Relaxed structures: C2/c BiVO4(010) on R-3m BaTiF6(10-10)

2 cells of BiVO4(010) on 1 of BaTiF6(10-10), with [100] along [0001]; the film is strained by +1.6% and −0.8% in the plane and −0.1% along its normal. The learned potential PET-MAD placed the film on the substrate, for up to three pairs of terminations. DFT then relaxed up to 6 Å on each side of the interface, with the rest of the substrate held and the rest of the film rigid, and the same atoms of each slab alone.

The interface (9 Ba, 16 Bi, 54 F, 64 O, 9 Ti and 16 V atoms), relaxed in r2SCAN+rVV10:
168
Lattice="7.1765 0 0 0 7.3458 0 0 0 56" pbc="T T F"
F 4.718 0.002 6.566
F 7.165 1.252 7.223
F 0.005 6.113 7.223
Ti 6.004 0.004 7.892
Ba 2.388 0.004 8.175
F 4.875 1.337 8.71
F 7.14 3.68 8.733
F 4.883 6.009 8.711
F 2.309 2.408 9.263
F 2.312 4.944 9.265
F 7.057 0.005 9.49
Ti 1.176 3.676 10.086
Ba 4.8 3.675 10.146
F 2.444 0.002 10.811
F 0.134 2.379 10.926
F 0.132 4.972 10.926
F 4.696 1.285 11.535
F 2.383 3.676 11.542
F 4.697 6.062 11.535
Ba 7.161 0.002 12.227
Ti 3.585 0 12.308
F 4.849 3.673 12.918
F 2.457 1.294 13.038
F 2.457 6.052 13.038
F 7.111 2.379 13.664
F 7.111 4.967 13.664
F 4.719 0 13.785
Ba 2.392 3.673 14.411
Ti 5.981 3.673 14.411
F 0.065 0 15.038
F 4.849 2.379 15.158
F 4.849 4.967 15.158
F 2.327 1.294 15.785
F 2.327 6.052 15.785
F 7.111 3.673 15.905
Ti 1.196 0 16.532
Ba 4.784 0 16.532
F 2.457 3.673 17.159
F 0.065 1.294 17.279
F 0.065 6.052 17.279
F 4.719 2.379 17.906
F 4.719 4.967 17.906
F 2.327 0 18.026
Ba 0 3.673 18.652
Ti 3.588 3.673 18.652
F 4.849 0 19.279
F 2.457 2.379 19.399
F 2.457 4.967 19.399
F 7.111 1.294 20.026
F 7.111 6.052 20.026
F 4.719 3.673 20.146
Ba 2.387 0.034 20.79
Ti 5.982 7.332 20.766
F 7.173 3.765 21.54
F 4.834 6.04 21.469
F 4.869 1.27 21.561
F 2.268 2.559 21.97
F 7.114 7.293 22.26
F 2.232 5.122 22.353
Ba 4.76 3.654 22.882
Ti 1.201 3.697 23.003
F 2.59 0.449 23.485
F 0.081 2.345 23.693
F 0.04 4.878 23.904
F 4.759 6.135 24.123
F 2.425 3.421 24.337
F 4.737 1.405 24.501
Ba 0.019 0.022 25.016
Ti 3.587 7.323 24.979
F 2.394 5.963 25.142
F 2.394 0.931 26.1
F 4.819 7.079 26.434
O 0.47 5.983 27.421
O 6.925 1.713 27.457
O 4.274 2.415 27.463
O 3.131 5.295 27.604
V 5.531 2.004 28.415
Bi 1.87 2.014 28.452
V 1.766 5.685 28.453
Bi 5.322 5.68 28.494
O 5.066 0.478 29.267
O 1.424 4.168 29.335
O 2.174 7.225 29.282
O 5.8 3.489 29.358
O 0.448 1.655 30.253
O 3.249 2.385 30.325
O 4.027 5.341 30.327
O 6.852 6.053 30.268
V 0.059 0.179 31.142
Bi 3.642 0.203 31.18
Bi 0.046 3.843 31.156
V 3.639 3.852 31.202
O 5.88 0.587 32.084
O 2.287 4.255 32.138
O 1.402 7.136 32.101
O 4.98 3.458 32.154
O 3.2 1.64 33.221
O 0.49 2.403 33.222
O 6.788 5.312 33.221
O 4.079 6.076 33.222
V 1.844 2.02 34.178
Bi 5.43 2.018 34.172
Bi 1.842 5.691 34.172
V 5.432 5.693 34.178
O 1.456 0.568 35.073
O 2.233 3.473 35.075
O 5.044 4.241 35.073
O 5.821 7.146 35.075
O 4.026 1.634 36.078
O 6.837 2.403 36.081
O 0.437 5.307 36.078
O 3.248 6.076 36.081
Bi 0.046 0.189 36.981
V 3.636 0.185 36.976
V 0.047 3.857 36.976
Bi 3.634 3.862 36.981
O 2.28 0.57 37.931
O 1.403 3.475 37.931
O 5.868 4.243 37.931
O 4.992 7.148 37.931
O 6.788 1.64 38.996
O 4.079 2.403 38.997
O 3.2 5.312 38.996
O 0.49 6.076 38.997
Bi 1.842 2.018 39.946
Bi 5.43 5.691 39.946
V 5.432 2.02 39.953
V 1.844 5.693 39.953
O 5.044 0.568 40.848
O 5.821 3.473 40.849
O 1.456 4.241 40.848
O 2.233 7.146 40.849
O 0.437 1.634 41.853
O 3.248 2.403 41.856
O 4.026 5.307 41.853
O 6.837 6.076 41.856
V 0.047 0.185 42.751
Bi 3.634 0.189 42.756
Bi 0.046 3.862 42.756
V 3.636 3.857 42.751
O 5.868 0.57 43.706
O 4.992 3.475 43.705
O 2.28 4.243 43.706
O 1.403 7.148 43.705
O 3.181 1.624 44.808
O 0.506 2.417 44.814
O 6.77 5.297 44.808
O 4.095 6.09 44.814
V 1.843 2.016 45.766
Bi 5.431 2.021 45.758
Bi 1.843 5.694 45.758
V 5.432 5.689 45.766
O 1.466 0.527 46.636
O 2.22 3.511 46.641
O 5.054 4.2 46.636
O 5.808 7.184 46.641
O 3.963 1.722 47.581
O 6.881 2.306 47.594
O 0.375 5.394 47.581
O 3.293 5.979 47.594
Bi 0.026 0.173 48.431
Bi 3.615 3.846 48.431
V 3.638 0.18 48.463
V 0.05 3.853 48.463
O 2.327 0.454 49.427
O 1.396 3.588 49.404
O 5.915 4.127 49.427
O 4.985 7.261 49.404

The strained slab of C2/c BiVO4(010) alone (16 Bi, 64 O and 16 V atoms), relaxed in r2SCAN+rVV10:
96
Lattice="7.1765 0 0 0 7.3458 0 0 0 35.84" pbc="T T F"
O 6.799 1.781 7.016
O 4.141 2.322 6.956
O 3.21 5.454 7.015
O 0.551 5.994 6.956
V 5.422 2.023 7.934
V 1.833 5.695 7.935
Bi 1.778 2.004 7.969
Bi 5.366 5.677 7.969
O 5.05 0.461 8.776
O 5.718 3.552 8.847
O 1.461 4.134 8.777
O 2.129 7.224 8.847
O 0.414 1.683 9.75
O 3.237 2.363 9.766
O 4.003 5.356 9.75
O 6.826 6.036 9.766
V 0.05 0.175 10.624
Bi 3.624 0.187 10.635
V 3.638 3.849 10.624
Bi 0.036 3.86 10.635
O 5.89 0.584 11.572
O 4.971 3.463 11.592
O 2.302 4.257 11.572
O 1.382 7.136 11.592
O 3.196 1.642 12.694
O 0.487 2.406 12.695
O 6.785 5.315 12.694
O 4.075 6.079 12.695
Bi 5.426 2.021 13.645
Bi 1.838 5.694 13.645
V 1.84 2.023 13.651
V 5.428 5.696 13.651
O 1.452 0.571 14.546
O 2.229 3.476 14.547
O 5.041 4.244 14.546
O 5.817 7.149 14.547
O 4.022 1.637 15.551
O 6.833 2.406 15.554
O 0.434 5.31 15.551
O 3.244 6.079 15.554
V 3.632 0.187 16.449
V 0.044 3.86 16.449
Bi 0.042 0.192 16.454
Bi 3.631 3.865 16.454
O 2.276 0.573 17.404
O 1.4 3.478 17.404
O 5.865 4.246 17.404
O 4.988 7.151 17.404
O 6.785 1.642 18.469
O 4.075 2.406 18.47
O 3.196 5.315 18.469
O 0.487 6.079 18.47
Bi 1.838 2.021 19.419
V 5.428 2.023 19.426
V 1.84 5.696 19.426
Bi 5.426 5.694 19.419
O 5.041 0.571 20.321
O 5.817 3.476 20.322
O 1.452 4.244 20.321
O 2.229 7.149 20.322
O 0.434 1.637 21.326
O 3.244 2.406 21.329
O 4.022 5.31 21.326
O 6.833 6.079 21.329
V 0.044 0.187 22.224
Bi 3.631 0.192 22.229
Bi 0.042 3.865 22.229
V 3.632 3.86 22.224
O 5.865 0.573 23.179
O 4.988 3.478 23.179
O 2.276 4.246 23.179
O 1.4 7.151 23.179
O 3.178 1.627 24.281
O 0.503 2.42 24.287
O 6.766 5.3 24.281
O 4.091 6.092 24.287
V 1.84 2.018 25.239
Bi 5.427 2.024 25.232
Bi 1.839 5.697 25.232
V 5.428 5.691 25.239
O 1.462 0.53 26.109
O 2.216 3.514 26.114
O 5.051 4.203 26.109
O 5.804 7.187 26.114
O 3.96 1.724 27.054
O 6.877 2.308 27.067
O 0.371 5.397 27.054
O 3.289 5.981 27.067
Bi 0.023 0.175 27.904
V 3.634 0.183 27.936
Bi 3.611 3.848 27.904
V 0.046 3.856 27.936
O 2.323 0.457 28.9
O 1.393 3.591 28.877
O 5.911 4.13 28.9
O 4.981 7.264 28.877

The interface (9 Ba, 16 Bi, 54 F, 64 O, 9 Ti and 16 V atoms), relaxed in r2SCAN+rVV10:
168
Lattice="7.1765 0 0 0 7.3458 0 0 0 57.6" pbc="T T F"
F 4.718 0.002 7.227
F 7.165 1.252 7.883
F 0.005 6.113 7.884
Ti 6.004 0.004 8.553
Ba 2.388 0.004 8.836
F 4.875 1.337 9.371
F 7.14 3.68 9.394
F 4.883 6.009 9.371
F 2.309 2.408 9.924
F 2.312 4.944 9.926
F 7.057 0.005 10.15
Ti 1.176 3.676 10.747
Ba 4.8 3.675 10.806
F 2.444 0.002 11.472
F 0.134 2.379 11.587
F 0.132 4.972 11.587
F 4.696 1.285 12.196
F 2.383 3.676 12.203
F 4.697 6.062 12.196
Ba 7.161 0.002 12.888
Ti 3.585 0 12.969
F 4.849 3.673 13.578
F 2.457 1.294 13.698
F 2.457 6.052 13.698
F 7.111 2.379 14.325
F 7.111 4.967 14.325
F 4.719 0 14.445
Ba 2.392 3.673 15.072
Ti 5.981 3.673 15.072
F 0.065 0 15.699
F 4.849 2.379 15.819
F 4.849 4.967 15.819
F 2.327 1.294 16.446
F 2.327 6.052 16.446
F 7.111 3.673 16.566
Ti 1.196 0 17.193
Ba 4.784 0 17.193
F 2.457 3.673 17.82
F 0.065 1.294 17.94
F 0.065 6.052 17.94
F 4.719 2.379 18.566
F 4.719 4.967 18.566
F 2.327 0 18.687
Ba 0 3.673 19.313
Ti 3.588 3.673 19.313
F 4.849 0 19.94
F 2.457 2.379 20.06
F 2.457 4.967 20.06
F 7.111 1.294 20.687
F 7.111 6.052 20.687
F 4.719 3.673 20.807
Ti 5.98 0.011 21.426
Ba 2.383 7.309 21.447
F 4.835 1.293 22.158
F 0 3.576 22.196
F 4.858 6.067 22.195
F 2.256 4.794 22.634
F 7.102 0.035 22.924
F 2.246 2.228 23
Ba 4.762 3.698 23.536
Ti 1.203 3.638 23.662
F 2.522 6.924 24.155
F 0.065 4.971 24.367
F 0.054 2.443 24.557
F 4.75 1.282 24.889
F 2.428 3.915 24.99
F 4.712 5.989 25.046
Ti 3.558 0.043 25.624
Ba 7.174 7.288 25.682
F 2.342 1.378 25.847
F 2.463 6.404 26.794
F 4.77 0.093 27.116
O 6.926 5.688 28.071
O 0.275 0.963 28.317
O 3.199 1.947 28.318
O 3.982 4.567 28.412
Bi 3.632 6.632 29.191
V 0.002 6.854 29.197
Bi 0.024 3.019 29.335
V 3.59 3.164 29.306
O 5.098 2.656 30.143
O 1.445 6.387 30.1
O 5.686 7.086 30.112
O 2.08 3.514 30.199
O 0.336 1.675 31.074
O 6.754 4.538 31.133
O 3.939 5.315 31.125
O 3.159 0.917 31.168
Bi 5.325 1.256 32.035
Bi 1.741 4.988 32.033
V 1.76 1.302 32.06
V 5.348 4.925 32.065
O 2.109 2.697 32.987
O 4.944 3.514 32.962
O 5.716 6.324 32.98
O 1.345 7.244 32.957
O 3.924 0.891 34.014
O 6.735 1.66 34.017
O 0.336 4.564 34.014
O 3.147 5.332 34.017
Bi 3.533 3.119 34.916
V 7.123 3.114 34.912
V 3.534 6.787 34.912
Bi 7.121 6.792 34.916
O 1.302 2.732 35.866
O 5.767 3.5 35.867
O 4.891 6.404 35.866
O 2.179 7.173 35.867
O 6.687 0.896 36.931
O 3.977 1.66 36.932
O 3.099 4.569 36.931
O 0.389 5.333 36.932
Bi 1.74 1.275 37.882
V 5.331 1.277 37.889
V 1.742 4.949 37.889
Bi 5.329 4.948 37.882
O 5.72 2.73 38.785
O 1.355 3.497 38.784
O 2.132 6.402 38.785
O 4.943 7.17 38.784
O 0.336 0.891 39.788
O 3.147 1.66 39.792
O 3.924 4.564 39.788
O 6.735 5.332 39.792
V 3.534 3.114 40.686
Bi 7.121 3.119 40.691
Bi 3.533 6.792 40.691
V 7.123 6.787 40.686
O 4.891 2.732 41.641
O 2.179 3.5 41.641
O 1.302 6.404 41.641
O 5.767 7.173 41.641
O 3.099 0.896 42.706
O 0.389 1.66 42.707
O 6.687 4.569 42.706
O 3.977 5.333 42.707
V 1.742 1.277 43.663
Bi 5.329 1.275 43.657
Bi 1.74 4.948 43.657
V 5.331 4.949 43.663
O 2.132 2.73 44.56
O 4.943 3.497 44.559
O 5.72 6.402 44.56
O 1.355 7.17 44.559
O 3.919 0.839 45.582
O 6.736 1.721 45.619
O 0.33 4.511 45.582
O 3.148 5.394 45.619
Bi 3.535 3.1 46.545
V 7.145 3.119 46.514
V 3.557 6.792 46.514
Bi 7.123 6.772 46.545
O 1.364 2.71 47.426
O 4.952 6.383 47.426
O 5.706 3.5 47.457
O 2.118 7.173 47.457
O 3.886 1.573 48.353
O 0.297 5.246 48.353
O 6.875 0.819 48.494
O 3.287 4.492 48.494
Bi 1.806 1.117 49.278
V 5.349 1.292 49.322
Bi 5.394 4.789 49.278
V 1.76 4.965 49.322
O 5.608 2.75 50.174
O 2.02 6.423 50.174
O 4.987 0.098 50.359
O 1.399 3.771 50.359

The strained slab of C2/c BiVO4(010) alone (16 Bi, 64 O and 16 V atoms), relaxed in r2SCAN+rVV10:
96
Lattice="7.1765 0 0 0 7.3458 0 0 0 35.84" pbc="T T F"
O 3.168 1.913 6.856
O 6.757 5.585 6.856
O 0.208 0.89 7.032
O 3.796 4.564 7.032
Bi 7.171 2.93 7.927
V 3.536 3.109 7.885
Bi 3.583 6.603 7.928
V 7.125 6.781 7.885
O 5.064 2.628 8.713
O 1.476 6.301 8.714
O 2.065 3.389 8.855
O 5.653 7.061 8.855
O 0.303 1.636 9.741
O 3.891 5.309 9.741
O 3.143 0.845 9.773
O 6.731 4.518 9.772
Bi 5.31 1.238 10.659
V 1.745 1.258 10.684
Bi 1.722 4.911 10.659
V 5.333 4.931 10.684
O 2.109 2.649 11.616
O 4.921 3.536 11.581
O 5.698 6.322 11.616
O 1.333 7.209 11.581
O 3.906 0.868 12.646
O 6.717 1.636 12.649
O 0.317 4.54 12.646
O 3.128 5.309 12.649
Bi 3.514 3.095 13.549
V 7.104 3.091 13.544
V 3.516 6.763 13.544
Bi 7.103 6.768 13.549
O 1.284 2.708 14.498
O 5.748 3.476 14.499
O 4.872 6.381 14.498
O 2.16 7.149 14.499
O 6.668 0.873 15.563
O 3.959 1.636 15.565
O 3.08 4.546 15.563
O 0.37 5.309 15.565
Bi 1.722 1.252 16.514
V 5.312 1.253 16.521
V 1.724 4.926 16.521
Bi 5.31 4.925 16.514
O 5.701 2.706 17.417
O 1.336 3.474 17.416
O 2.113 6.379 17.417
O 4.924 7.147 17.416
O 0.317 0.868 18.421
O 3.128 1.636 18.424
O 3.906 4.54 18.421
O 6.717 5.309 18.424
V 3.516 3.091 19.319
Bi 7.103 3.095 19.323
Bi 3.514 6.768 19.323
V 7.104 6.763 19.319
O 4.872 2.708 20.273
O 2.16 3.476 20.273
O 1.284 6.381 20.273
O 5.748 7.149 20.273
O 3.08 0.873 21.338
O 0.37 1.636 21.339
O 6.668 4.546 21.338
O 3.959 5.309 21.339
V 1.724 1.253 22.296
Bi 5.31 1.252 22.289
Bi 1.722 4.925 22.289
V 5.312 4.926 22.296
O 2.113 2.706 23.192
O 4.924 3.474 23.191
O 5.701 6.379 23.192
O 1.336 7.147 23.191
O 3.9 0.815 24.214
O 0.312 4.488 24.214
O 6.717 1.697 24.251
O 3.129 5.37 24.251
V 7.127 3.095 25.146
V 3.538 6.768 25.146
Bi 3.516 3.076 25.177
Bi 7.104 6.749 25.177
O 1.345 2.687 26.059
O 5.687 3.476 26.089
O 4.933 6.359 26.059
O 2.099 7.149 26.089
O 3.867 1.55 26.985
O 0.279 5.223 26.985
O 6.856 0.795 27.126
O 3.268 4.468 27.126
Bi 1.787 1.093 27.91
Bi 5.375 4.766 27.91
V 5.33 1.268 27.955
V 1.742 4.941 27.955
O 5.59 2.726 28.806
O 2.001 6.399 28.806
O 4.969 0.075 28.991
O 1.38 3.748 28.991
